Relaxed structures from a DFT study of Al substituting for Cu at the metastable form of the coincidence interface of Al-terminated θ-CuAl2(001) with N-terminated WC-type TaN(0001)

They can include metastable forms and reference structures, such as a clean host or a free molecule. Learned potentials proposed many of the starting structures, and made any amorphous part.

A periodic cell (Al71Cu34N60Ta45), relaxed in r2SCAN with the first 48 atoms held:
210
Lattice="6.0007 6.0007 0 -12.0015 6.0007 0 1.5466 -1.2578 23.6513" pbc="T T T"
Al -7.892 7.924 0.047
Al -6.105 5.568 0.12
Cu -2.652 1.959 0.206
Cu -4.352 3.866 0.343
Cu -5.018 10.538 0.312
Cu 1.978 3.51 0.372
Ta -8.828 6.54 19.531
Ta 0.406 1.334 19.592
Ta -2.414 2.139 19.618
Ta -5.202 2.934 19.637
Ta 2.379 3.336 19.554
Ta -8.042 3.743 19.617
Ta -0.398 4.147 19.63
Ta 4.409 5.306 19.619
Ta -6.038 5.78 19.596
Ta 1.585 6.112 19.632
Ta -4.007 7.711 19.58
Ta -6.847 8.548 19.637
Ta -4.772 10.523 19.595
Ta -3.206 4.921 19.688
Ta -1.187 6.921 19.667
N 3.502 2.132 20.94
N -4.922 4.561 20.943
N -5.625 7.399 20.919
N 1.612 0.13 20.959
N -1.195 0.928 21.035
N -3.982 1.686 20.997
N 0.813 2.938 20.982
N -1.954 3.702 20.976
N 5.672 4.163 21.024
N 2.797 4.888 21.023
N -7.68 5.395 20.961
N 0.007 5.747 20.972
N -2.795 6.582 20.977
N -3.623 9.255 21.001
N -0.79 8.56 21.191
Al 0.096 -0.261 22.008
Al -0.747 2.615 22.022
Al -6.528 4.344 21.976
Al 3.145 6.457 22.017
Al -2.45 8.074 22.05
Al -5.279 8.895 21.996
Al 3.174 0.556 22.096
Al 2.391 3.307 22.133
Cu -4.434 6.116 22.146
Al 0.831 8.003 22.429
Cu -2.296 4.646 22.769
Al 0.194 5.395 22.819
Cu -0.265 2.6 0.236
Cu 0.598 7.696 0.611
Cu 4.335 4.4 0.682
Cu -1.96 4.684 0.665
Cu -8.523 5.169 0.689
Cu -5.378 7.98 0.722
Al -10.356 6.83 1.007
Al 2.307 5.924 1.393
Al -3.257 8.932 1.623
Al -3.894 6.037 1.698
Al -1.056 0.701 1.757
Al 0.163 4.285 2.125
Al -1.281 6.951 2.051
Al -3.077 2.741 2.328
Al -5.902 3.8 2.253
Al -7.161 6.736 2.289
Al -8.88 8.752 2.392
Al -5.976 9.87 2.402
Cu 0.816 1.939 3.008
Cu -8.078 4.598 3.091
Cu -2.104 4.85 3.13
Cu 3.922 4.869 3.184
Cu 0.871 7.578 3.152
Cu -5.062 7.695 3.161
Al -9.224 6.7 4.189
Al -1.162 2.748 4.366
Al 5.94 5.789 4.367
Al -3.069 6.807 4.394
Al 2.92 6.785 4.425
Al -4.125 9.792 4.352
Al -4.206 3.779 4.481
Al 1.8 3.881 4.518
Al -6.057 5.646 4.465
Al -7.244 8.633 4.517
Al -1.151 8.661 4.469
Al -0.088 5.713 4.56
Cu 0.845 1.77 5.545
Cu -8.171 4.777 5.496
Cu -2.139 4.77 5.534
Cu -5.114 7.772 5.527
Cu 3.911 4.768 5.645
Cu 0.875 7.719 5.683
Al -1.189 0.855 6.692
Al 2.904 2.642 6.681
Al -3.061 2.791 6.685
Al -4.191 5.692 6.676
Al -10.162 5.849 6.656
Al -7.184 6.793 6.737
Al -3.106 8.755 6.732
Al -6.077 9.856 6.685
Al -0.122 3.672 6.826
Al -6.183 3.811 6.766
Al -1.211 6.766 6.823
Al 1.951 5.614 6.869
Cu -8.254 4.78 7.94
Cu -5.101 7.807 7.927
Cu -2.113 4.716 8.002
Al 0.993 7.785 8.233
Cu -4.366 4.074 8.709
Al -4.928 10.698 8.936
Al 0.284 1.474 8.988
Cu -2.29 2.006 8.951
Al 4.254 5.403 8.982
Al -8.985 6.801 9.024
Al -7.044 8.696 9.039
Al 2.219 3.471 9.088
Al -6.178 5.779 9.083
Al -3.356 6.498 9.095
Cu -6.764 3.213 9.208
Cu -0.26 3.981 9.334
Cu -0.887 6.582 9.324
Cu -3.278 8.961 9.286
Cu 1.775 5.895 9.361
Al -9.215 4.906 11.198
Al 5.943 5.782 11.228
Al -7.221 6.946 11.243
Al -2.256 8.005 11.207
Al -5.185 8.95 11.207
Al 1.954 1.742 11.273
Al -0.897 2.589 11.259
Al 3.978 3.762 11.271
Al -6.34 4.135 11.34
Al 1.171 4.54 11.324
Al -1.575 5.244 11.265
Al 3.135 6.606 11.269
Al 0.479 7.293 11.256
Al -4.423 6.061 11.36
N 1.579 0.124 12.326
N -1.224 0.944 12.327
N 5.599 4.144 12.324
N -7.635 5.322 12.305
N -5.6 7.359 12.302
N -8.408 8.129 12.331
N 0.798 2.918 12.367
N -1.951 3.749 12.408
N -4.865 4.582 12.423
N 2.806 4.917 12.372
N 0.004 5.719 12.403
N -2.785 6.517 12.359
N 1.973 7.671 12.404
N -0.784 8.507 12.357
N -3.607 9.334 12.352
Ta 0.381 1.333 13.811
Ta -2.429 2.151 13.782
Ta -5.191 2.93 13.79
Ta 2.398 3.325 13.822
Ta -8.014 3.726 13.804
Ta -0.403 4.128 13.841
Ta -3.208 4.914 13.791
Ta 4.39 5.339 13.813
Ta -6.022 5.744 13.817
Ta 1.597 6.123 13.84
Ta -8.817 6.528 13.795
Ta -1.201 6.924 13.835
Ta -4.002 7.738 13.804
Ta -6.805 8.539 13.798
Ta -4.812 10.536 13.799
N 1.585 0.131 15.234
N -1.219 0.939 15.246
N 3.594 2.132 15.235
N 5.591 4.135 15.239
N -4.814 4.537 15.244
N -7.619 5.328 15.24
N -5.609 7.343 15.242
N -3.61 9.334 15.239
N -4.013 1.738 15.253
N 0.789 2.928 15.255
N -2.017 3.736 15.254
N 2.797 4.933 15.258
N -0.014 5.739 15.278
N -2.811 6.529 15.255
N -0.806 8.535 15.253
Ta 0.386 1.33 16.698
Ta -2.411 2.134 16.712
Ta -5.21 2.933 16.719
Ta 2.392 3.332 16.697
Ta -8.003 3.725 16.706
Ta -0.412 4.133 16.724
Ta -3.21 4.931 16.726
Ta 4.395 5.334 16.709
Ta -6.008 5.732 16.704
Ta 1.592 6.136 16.724
Ta -8.81 6.528 16.681
Ta -1.207 6.932 16.732
Ta -4.005 7.725 16.703
Ta -6.806 8.534 16.701
Ta -4.808 10.528 16.697
N 1.579 0.133 18.109
N -1.212 0.931 18.133
N 3.588 2.139 18.106
N 0.785 2.93 18.122
N 5.593 4.133 18.136
N 2.8 4.938 18.134
N -7.615 5.333 18.119
N -5.625 7.347 18.12
N -3.606 9.33 18.125
N -4.014 1.74 18.154
N -2.019 3.737 18.16
N -4.813 4.537 18.16
N -0.012 5.74 18.159
N -2.801 6.517 18.16
N -0.808 8.539 18.157

A periodic cell (Al71Cu34N60Ta45), relaxed in r2SCAN with the first 48 atoms held:
210
Lattice="6.0007 6.0007 0 -12.0015 6.0007 0 1.5466 -1.2578 23.6513" pbc="T T T"
Al -7.892 7.924 0.047
Al -6.105 5.568 0.12
Cu -2.652 1.959 0.206
Cu -4.352 3.866 0.343
Cu -5.018 10.538 0.312
Cu 1.978 3.51 0.372
Ta -8.828 6.54 19.531
Ta 0.406 1.334 19.592
Ta -2.414 2.139 19.618
Ta -5.202 2.934 19.637
Ta 2.379 3.336 19.554
Ta -8.042 3.743 19.617
Ta -0.398 4.147 19.63
Ta 4.409 5.306 19.619
Ta -6.038 5.78 19.596
Ta 1.585 6.112 19.632
Ta -4.007 7.711 19.58
Ta -6.847 8.548 19.637
Ta -4.772 10.523 19.595
Ta -3.206 4.921 19.688
Ta -1.187 6.921 19.667
N 3.502 2.132 20.94
N -4.922 4.561 20.943
N -5.625 7.399 20.919
N 1.612 0.13 20.959
N -1.195 0.928 21.035
N -3.982 1.686 20.997
N 0.813 2.938 20.982
N -1.954 3.702 20.976
N 5.672 4.163 21.024
N 2.797 4.888 21.023
N -7.68 5.395 20.961
N 0.007 5.747 20.972
N -2.795 6.582 20.977
N -3.623 9.255 21.001
N -0.79 8.56 21.191
Al 0.096 -0.261 22.008
Al -0.747 2.615 22.022
Al -6.528 4.344 21.976
Al 3.145 6.457 22.017
Al -2.45 8.074 22.05
Al -5.279 8.895 21.996
Al 3.174 0.556 22.096
Al 2.391 3.307 22.133
Cu -4.434 6.116 22.146
Al 0.831 8.003 22.429
Cu -2.296 4.646 22.769
Al 0.194 5.395 22.819
Cu -0.269 2.602 0.225
Cu 0.593 7.706 0.6
Cu 4.338 4.406 0.683
Cu -1.97 4.695 0.654
Cu -8.523 5.177 0.696
Cu -5.384 7.993 0.728
Al -10.367 6.832 1.008
Al 2.297 5.933 1.389
Al -3.908 6.057 1.698
Al -3.265 8.95 1.651
Al -1.066 0.724 1.767
Al -1.283 6.979 2.026
Al 0.152 4.286 2.101
Al -5.925 3.837 2.242
Al -3.066 2.77 2.319
Al -7.16 6.751 2.293
Al -8.879 8.757 2.393
Al -5.969 9.908 2.41
Cu 0.817 1.949 3.011
Cu -8.097 4.64 3.112
Cu -2.106 4.886 3.105
Cu 0.867 7.632 3.133
Cu 3.914 4.886 3.172
Cu -5.083 7.727 3.175
Al -9.228 6.741 4.236
Al -1.153 2.78 4.348
Al 5.927 5.809 4.377
Al 2.922 6.812 4.402
Al -3.089 6.858 4.361
Al -1.159 8.72 4.446
Al -4.143 9.832 4.373
Al -4.215 3.837 4.452
Al 1.792 3.892 4.504
Al -6.074 5.693 4.487
Al -0.066 5.739 4.511
Al -7.242 8.676 4.522
Cu 0.838 1.785 5.55
Cu -8.186 4.828 5.52
Cu -2.137 4.826 5.485
Cu 3.889 4.802 5.625
Cu -5.13 7.823 5.556
Cu 0.89 7.763 5.641
Al -2.986 2.831 6.616
Al -1.279 6.913 6.645
Al -1.18 0.851 6.703
Al 2.888 2.68 6.687
Al -4.199 5.749 6.66
Al -10.205 5.856 6.713
Al -3.169 8.845 6.748
Al -0.123 3.693 6.82
Al -6.188 3.848 6.755
Al 1.932 5.616 6.843
Al -7.172 6.851 6.774
Al -6.215 9.83 6.795
Cu -2.099 4.828 7.915
Cu -8.232 4.818 7.975
Cu -5.126 7.875 7.998
Al 1.126 7.852 8.135
Cu -4.32 4.116 8.665
Cu -2.252 1.984 8.911
Al 0.329 1.424 8.988
Al 4.281 5.352 8.974
Al -8.893 6.901 9.015
Al -4.927 10.588 8.951
Al 2.204 3.501 9.081
Al -6.159 5.789 9.088
Al -3.437 6.508 9.105
Cu -6.674 3.179 9.193
Al -0.732 6.415 9.197
Cu -7.064 8.799 9.174
Cu -0.335 3.9 9.333
Cu 1.817 5.954 9.35
Cu -3.178 8.949 9.273
Al 3.981 3.739 11.249
Al -9.218 4.915 11.184
Al 5.952 5.771 11.224
Al -7.226 6.957 11.222
Al -2.285 8.026 11.242
Al -5.208 8.942 11.173
Al 1.952 1.74 11.267
Al -0.889 2.573 11.28
Al -6.343 4.135 11.331
Al 1.162 4.544 11.302
Al -1.598 5.224 11.324
Al 3.146 6.59 11.278
Al 0.501 7.331 11.301
Al -4.429 6.045 11.37
N -1.22 0.937 12.328
N 3.588 2.125 12.331
N 5.599 4.137 12.317
N -7.636 5.318 12.3
N -10.418 6.12 12.323
N -5.601 7.354 12.29
N -3.603 9.318 12.331
N 0.795 2.918 12.365
N -1.955 3.732 12.428
N -4.868 4.571 12.429
N 2.805 4.911 12.358
N 0.004 5.718 12.403
N -2.781 6.506 12.362
N 1.988 7.669 12.42
N -0.784 8.499 12.362
Ta 0.384 1.327 13.811
Ta -2.427 2.143 13.794
Ta -5.191 2.928 13.8
Ta 2.397 3.322 13.818
Ta -0.4 4.122 13.848
Ta -3.211 4.908 13.803
Ta 4.391 5.332 13.81
Ta -6.025 5.739 13.815
Ta 1.598 6.117 13.843
Ta -8.817 6.523 13.791
Ta -1.2 6.919 13.843
Ta -4.005 7.733 13.802
Ta -6.806 8.535 13.793
Ta -2.014 9.723 13.803
Ta -4.811 10.528 13.791
N 1.586 0.125 15.231
N -1.217 0.933 15.246
N 3.594 2.129 15.23
N 5.592 4.131 15.235
N -4.815 4.534 15.248
N -7.62 5.325 15.237
N -5.61 7.339 15.239
N -3.611 9.329 15.236
N -4.013 1.733 15.258
N 0.791 2.923 15.255
N -2.016 3.732 15.261
N 2.799 4.928 15.255
N -0.013 5.735 15.281
N -2.812 6.525 15.258
N -0.807 8.532 15.256
Ta 0.387 1.326 16.698
Ta -2.41 2.13 16.716
Ta -5.21 2.931 16.723
Ta 2.393 3.329 16.695
Ta -8.004 3.723 16.706
Ta -0.412 4.13 16.727
Ta -3.21 4.928 16.73
Ta 4.396 5.33 16.708
Ta -6.009 5.73 16.704
Ta 1.593 6.132 16.726
Ta -8.81 6.526 16.679
Ta -1.207 6.93 16.735
Ta -4.005 7.723 16.702
Ta -6.807 8.531 16.698
Ta -4.808 10.525 16.695
N 1.58 0.131 18.108
N -1.211 0.929 18.133
N 3.588 2.138 18.105
N 0.785 2.928 18.121
N 5.593 4.132 18.135
N 2.8 4.936 18.133
N -7.616 5.332 18.119
N -5.625 7.346 18.119
N -3.607 9.329 18.124
N -4.014 1.738 18.155
N -2.019 3.736 18.162
N -4.814 4.536 18.16
N -0.012 5.739 18.159
N -2.802 6.516 18.161
N -0.809 8.538 18.157

A periodic cell (Al71Cu34N60Ta45), relaxed in r2SCAN with the first 48 atoms held:
210
Lattice="6.0007 6.0007 0 -12.0015 6.0007 0 1.5466 -1.2578 23.6513" pbc="T T T"
Al -7.892 7.924 0.047
Al -6.105 5.568 0.12
Cu -2.652 1.959 0.206
Cu -4.352 3.866 0.343
Cu -5.018 10.538 0.312
Cu 1.978 3.51 0.372
Ta -8.828 6.54 19.531
Ta 0.406 1.334 19.592
Ta -2.414 2.139 19.618
Ta -5.202 2.934 19.637
Ta 2.379 3.336 19.554
Ta -8.042 3.743 19.617
Ta -0.398 4.147 19.63
Ta 4.409 5.306 19.619
Ta -6.038 5.78 19.596
Ta 1.585 6.112 19.632
Ta -4.007 7.711 19.58
Ta -6.847 8.548 19.637
Ta -4.772 10.523 19.595
Ta -3.206 4.921 19.688
Ta -1.187 6.921 19.667
N 3.502 2.132 20.94
N -4.922 4.561 20.943
N -5.625 7.399 20.919
N 1.612 0.13 20.959
N -1.195 0.928 21.035
N -3.982 1.686 20.997
N 0.813 2.938 20.982
N -1.954 3.702 20.976
N 5.672 4.163 21.024
N 2.797 4.888 21.023
N -7.68 5.395 20.961
N 0.007 5.747 20.972
N -2.795 6.582 20.977
N -3.623 9.255 21.001
N -0.79 8.56 21.191
Al 0.096 -0.261 22.008
Al -0.747 2.615 22.022
Al -6.528 4.344 21.976
Al 3.145 6.457 22.017
Al -2.45 8.074 22.05
Al -5.279 8.895 21.996
Al 3.174 0.556 22.096
Al 2.391 3.307 22.133
Cu -4.434 6.116 22.146
Al 0.831 8.003 22.429
Cu -2.296 4.646 22.769
Al 0.194 5.395 22.819
Cu -0.267 2.602 0.227
Cu 0.6 7.696 0.604
Cu 4.325 4.405 0.678
Cu -1.957 4.678 0.661
Cu -8.523 5.179 0.683
Cu -5.367 7.978 0.712
Al -10.362 6.831 1.005
Al 2.3 5.922 1.385
Al -3.242 8.931 1.616
Al -3.89 6.034 1.692
Al -1.058 0.701 1.752
Al -1.271 6.935 2.032
Al 0.166 4.263 2.131
Al -5.886 3.8 2.244
Al -3.068 2.737 2.328
Al -7.157 6.75 2.289
Al -8.887 8.746 2.396
Al -5.999 9.854 2.386
Cu 0.818 1.921 3.018
Cu -8.06 4.608 3.07
Cu -2.095 4.842 3.12
Cu 0.878 7.568 3.139
Cu -5.056 7.699 3.147
Cu 3.914 4.866 3.18
Al -9.224 6.713 4.214
Al -4.14 9.836 4.286
Al -1.149 2.736 4.366
Al 5.932 5.781 4.364
Al -3.065 6.796 4.36
Al 2.927 6.778 4.426
Al -1.129 8.659 4.429
Al -4.195 3.773 4.477
Al 1.798 3.862 4.53
Al -6.034 5.656 4.451
Al -0.078 5.703 4.543
Al -7.235 8.644 4.525
Cu -8.158 4.806 5.459
Cu -2.123 4.766 5.52
Cu -5.114 7.788 5.518
Cu 0.854 1.74 5.557
Cu 3.914 4.759 5.636
Cu 0.881 7.702 5.665
Al -3.074 8.747 6.48
Al -1.164 0.816 6.711
Al 2.912 2.623 6.69
Al -3.025 2.754 6.657
Al -6.144 3.804 6.723
Al -4.171 5.694 6.654
Al -10.19 5.791 6.69
Al -0.093 3.648 6.825
Al -7.117 6.826 6.752
Al -1.217 6.767 6.811
Al -6.185 9.77 6.816
Al 1.969 5.588 6.87
Cu -8.182 4.792 7.87
Cu -2.066 4.684 7.965
Cu -4.995 7.808 7.952
Al 1.004 7.739 8.197
Cu -4.308 4.008 8.613
Cu -2.265 1.973 8.935
Al 0.321 1.455 8.985
Al 4.27 5.346 8.98
Al -8.871 6.84 9.006
Al -4.983 10.655 8.993
Al 2.256 3.454 9.091
Al -6.123 5.78 9.09
Al -3.383 6.305 9.144
Al -3.023 8.882 9.069
Cu -6.613 3.266 9.207
Cu -6.955 8.741 9.2
Cu -0.237 3.977 9.33
Cu -0.938 6.644 9.318
Cu 1.794 5.879 9.358
Al 3.99 3.738 11.246
Al -9.24 4.943 11.218
Al 5.938 5.789 11.236
Al -7.213 6.961 11.224
Al 0.483 7.302 11.242
Al -5.221 8.959 11.198
Al 1.955 1.747 11.266
Al -0.897 2.591 11.256
Al 1.177 4.538 11.322
Al -1.567 5.242 11.262
Al 3.136 6.599 11.267
Al -2.272 7.999 11.276
Al -6.349 4.147 11.359
Al -4.435 6.065 11.397
N 1.576 0.131 12.331
N -1.224 0.946 12.328
N 5.595 4.148 12.33
N -7.637 5.329 12.312
N -5.605 7.36 12.314
N -8.41 8.126 12.333
N -3.606 9.324 12.32
N 0.797 2.917 12.367
N -1.952 3.75 12.407
N -4.869 4.579 12.437
N 2.811 4.911 12.364
N 0.004 5.721 12.4
N -2.789 6.513 12.383
N 1.973 7.671 12.402
N -0.786 8.509 12.369
Ta 0.381 1.335 13.812
Ta -2.43 2.15 13.781
Ta -5.192 2.929 13.794
Ta 2.397 3.325 13.82
Ta -8.017 3.727 13.807
Ta -0.403 4.128 13.839
Ta -3.209 4.912 13.799
Ta 4.388 5.338 13.812
Ta -6.027 5.744 13.827
Ta 1.596 6.123 13.837
Ta -8.817 6.529 13.797
Ta -1.2 6.923 13.843
Ta -4.006 7.739 13.812
Ta -6.807 8.539 13.8
Ta -4.814 10.536 13.798
N 1.584 0.131 15.235
N -1.22 0.939 15.246
N 3.593 2.132 15.236
N 5.59 4.136 15.24
N -4.815 4.536 15.25
N -7.621 5.328 15.244
N -5.611 7.343 15.247
N -3.612 9.334 15.241
N -4.013 1.737 15.253
N 0.789 2.928 15.255
N -2.017 3.735 15.255
N 2.797 4.933 15.256
N -0.014 5.738 15.279
N -2.812 6.529 15.261
N -0.808 8.536 15.258
Ta 0.385 1.33 16.698
Ta -2.411 2.133 16.712
Ta -5.21 2.933 16.721
Ta 2.392 3.333 16.696
Ta -8.005 3.725 16.708
Ta -0.413 4.133 16.724
Ta -3.21 4.93 16.729
Ta 4.394 5.334 16.708
Ta -6.009 5.731 16.707
Ta 1.592 6.135 16.724
Ta -8.811 6.529 16.682
Ta -1.207 6.932 16.734
Ta -4.006 7.725 16.705
Ta -6.808 8.534 16.702
Ta -4.809 10.528 16.697
N 1.579 0.133 18.11
N -1.212 0.931 18.133
N 3.587 2.14 18.107
N 0.784 2.93 18.122
N 5.592 4.134 18.137
N 2.799 4.938 18.134
N -7.617 5.333 18.12
N -5.626 7.348 18.122
N -3.607 9.33 18.126
N -4.014 1.74 18.155
N -2.019 3.737 18.161
N -4.814 4.537 18.161
N -0.012 5.74 18.159
N -2.802 6.517 18.161
N -0.809 8.539 18.158

A periodic cell (Al70Cu35N60Ta45), relaxed in r2SCAN with the first 48 atoms held:
210
Lattice="6.0007 6.0007 0 -12.0015 6.0007 0 1.5466 -1.2578 23.6513" pbc="T T T"
Al -7.892 7.924 0.047
Al -6.105 5.568 0.12
Cu -2.652 1.959 0.206
Cu -4.352 3.866 0.343
Cu -5.018 10.538 0.312
Cu 1.978 3.51 0.372
Ta -8.828 6.54 19.531
Ta 0.406 1.334 19.592
Ta -2.414 2.139 19.618
Ta -5.202 2.934 19.637
Ta 2.379 3.336 19.554
Ta -8.042 3.743 19.617
Ta -0.398 4.147 19.63
Ta 4.409 5.306 19.619
Ta -6.038 5.78 19.596
Ta 1.585 6.112 19.632
Ta -4.007 7.711 19.58
Ta -6.847 8.548 19.637
Ta -4.772 10.523 19.595
Ta -3.206 4.921 19.688
Ta -1.187 6.921 19.667
N 3.502 2.132 20.94
N -4.922 4.561 20.943
N -5.625 7.399 20.919
N 1.612 0.13 20.959
N -1.195 0.928 21.035
N -3.982 1.686 20.997
N 0.813 2.938 20.982
N -1.954 3.702 20.976
N 5.672 4.163 21.024
N 2.797 4.888 21.023
N -7.68 5.395 20.961
N 0.007 5.747 20.972
N -2.795 6.582 20.977
N -3.623 9.255 21.001
N -0.79 8.56 21.191
Al 0.096 -0.261 22.008
Al -0.747 2.615 22.022
Al -6.528 4.344 21.976
Al 3.145 6.457 22.017
Al -2.45 8.074 22.05
Al -5.279 8.895 21.996
Al 3.174 0.556 22.096
Al 2.391 3.307 22.133
Cu -4.434 6.116 22.146
Al 0.831 8.003 22.429
Cu -2.296 4.646 22.769
Al 0.194 5.395 22.819
Cu -0.269 2.608 0.238
Cu 0.585 7.702 0.61
Cu 4.337 4.393 0.688
Cu -1.97 4.691 0.666
Cu -8.522 5.168 0.701
Cu -5.389 7.986 0.735
Al -10.362 6.832 1.009
Al 2.297 5.927 1.382
Al -3.908 6.049 1.706
Al -3.271 8.941 1.655
Al -1.061 0.704 1.751
Al 0.145 4.294 2.125
Al -1.295 6.96 2.054
Al -3.088 2.747 2.329
Al -5.925 3.81 2.253
Al -7.166 6.737 2.3
Al -8.888 8.748 2.403
Al -5.971 9.892 2.416
Cu 0.804 1.945 3.011
Cu -8.094 4.615 3.12
Cu -2.127 4.862 3.133
Cu 3.907 4.878 3.176
Cu 0.853 7.596 3.155
Cu -5.082 7.708 3.185
Al -9.241 6.717 4.228
Al -1.176 2.759 4.367
Al 5.917 5.792 4.384
Al -3.091 6.821 4.41
Al 2.903 6.796 4.427
Al -4.146 9.806 4.389
Al -4.222 3.793 4.487
Al 1.769 3.89 4.52
Al -6.07 5.666 4.497
Al -7.244 8.654 4.527
Al -1.171 8.677 4.484
Al -0.112 5.733 4.558
Cu -8.189 4.801 5.524
Cu -2.158 4.783 5.538
Cu 0.826 1.77 5.55
Cu 3.878 4.781 5.63
Cu -5.129 7.798 5.567
Cu 0.861 7.734 5.686
Al -1.202 0.849 6.703
Al 2.884 2.651 6.68
Al -3.063 2.797 6.687
Al -4.205 5.718 6.702
Al -10.217 5.833 6.697
Al -0.139 3.68 6.821
Al -6.195 3.825 6.775
Al -7.168 6.829 6.78
Al -1.23 6.788 6.826
Al -3.139 8.787 6.762
Al -6.217 9.809 6.798
Al 1.931 5.62 6.867
Cu -2.114 4.728 8.004
Cu -8.265 4.811 7.967
Cu -5.119 7.847 8.007
Al 0.991 7.786 8.232
Cu -4.356 4.068 8.71
Cu -2.267 1.978 8.938
Al 0.318 1.453 8.978
Al 4.274 5.362 8.974
Al -8.9 6.893 9.008
Al -4.958 10.627 8.954
Al 2.237 3.481 9.085
Al -6.161 5.773 9.089
Al -3.349 6.508 9.105
Cu -6.755 3.216 9.209
Cu -7.061 8.799 9.167
Cu -0.259 3.967 9.326
Cu -0.881 6.583 9.323
Cu -3.244 8.97 9.298
Cu 1.797 5.901 9.357
Al -9.21 4.908 11.186
Al 5.95 5.781 11.227
Al -7.221 6.963 11.221
Al -2.259 8.011 11.225
Al -5.194 8.942 11.176
Al 1.956 1.74 11.269
Al -0.893 2.588 11.257
Al 3.99 3.741 11.251
Al -6.342 4.142 11.341
Al 1.175 4.538 11.316
Al -1.572 5.243 11.262
Al 3.14 6.599 11.268
Al 0.485 7.294 11.253
Al -4.423 6.057 11.362
N -1.219 0.943 12.323
N -7.634 5.325 12.302
N -10.415 6.123 12.319
N -5.599 7.359 12.289
N -8.409 8.127 12.331
N -3.604 9.328 12.342
N -6.398 10.14 12.314
N 0.799 2.917 12.364
N -1.95 3.748 12.405
N -4.864 4.58 12.424
N 2.812 4.911 12.362
N 0.007 5.718 12.4
N -2.784 6.514 12.36
N 1.977 7.669 12.402
N -0.779 8.507 12.357
Ta 0.384 1.332 13.808
Ta -2.427 2.149 13.78
Ta -5.188 2.929 13.789
Ta 2.4 3.324 13.818
Ta -8.013 3.725 13.802
Ta -0.401 4.126 13.838
Ta -3.207 4.913 13.791
Ta 4.392 5.336 13.808
Ta -6.022 5.743 13.813
Ta 1.599 6.122 13.837
Ta -8.815 6.527 13.791
Ta -1.198 6.923 13.834
Ta -4.002 7.737 13.8
Ta -6.803 8.538 13.792
Ta -4.809 10.533 13.791
N 1.587 0.129 15.231
N -1.217 0.937 15.243
N 3.595 2.131 15.231
N 5.593 4.134 15.235
N -4.812 4.536 15.243
N -7.618 5.328 15.237
N -5.608 7.342 15.239
N -3.609 9.333 15.236
N -4.011 1.736 15.251
N 0.791 2.926 15.252
N -2.015 3.735 15.253
N 2.799 4.931 15.254
N -0.012 5.737 15.276
N -2.81 6.528 15.254
N -0.805 8.534 15.252
Ta 0.387 1.329 16.696
Ta -2.41 2.132 16.711
Ta -5.208 2.933 16.718
Ta 2.393 3.332 16.695
Ta -8.002 3.724 16.704
Ta -0.411 4.132 16.723
Ta -3.209 4.93 16.725
Ta 4.396 5.333 16.706
Ta -6.007 5.731 16.702
Ta 1.594 6.135 16.723
Ta -8.809 6.527 16.679
Ta -1.206 6.931 16.731
Ta -4.004 7.724 16.701
Ta -6.806 8.533 16.698
Ta -4.807 10.527 16.694
N 1.58 0.133 18.108
N -1.211 0.93 18.132
N 3.589 2.139 18.105
N 0.785 2.929 18.12
N 5.593 4.133 18.135
N 2.8 4.938 18.133
N -7.615 5.333 18.118
N -5.625 7.347 18.119
N -3.606 9.329 18.123
N -4.013 1.739 18.154
N -2.018 3.736 18.16
N -4.813 4.537 18.159
N -0.011 5.74 18.158
N -2.801 6.517 18.16
N -0.808 8.539 18.156
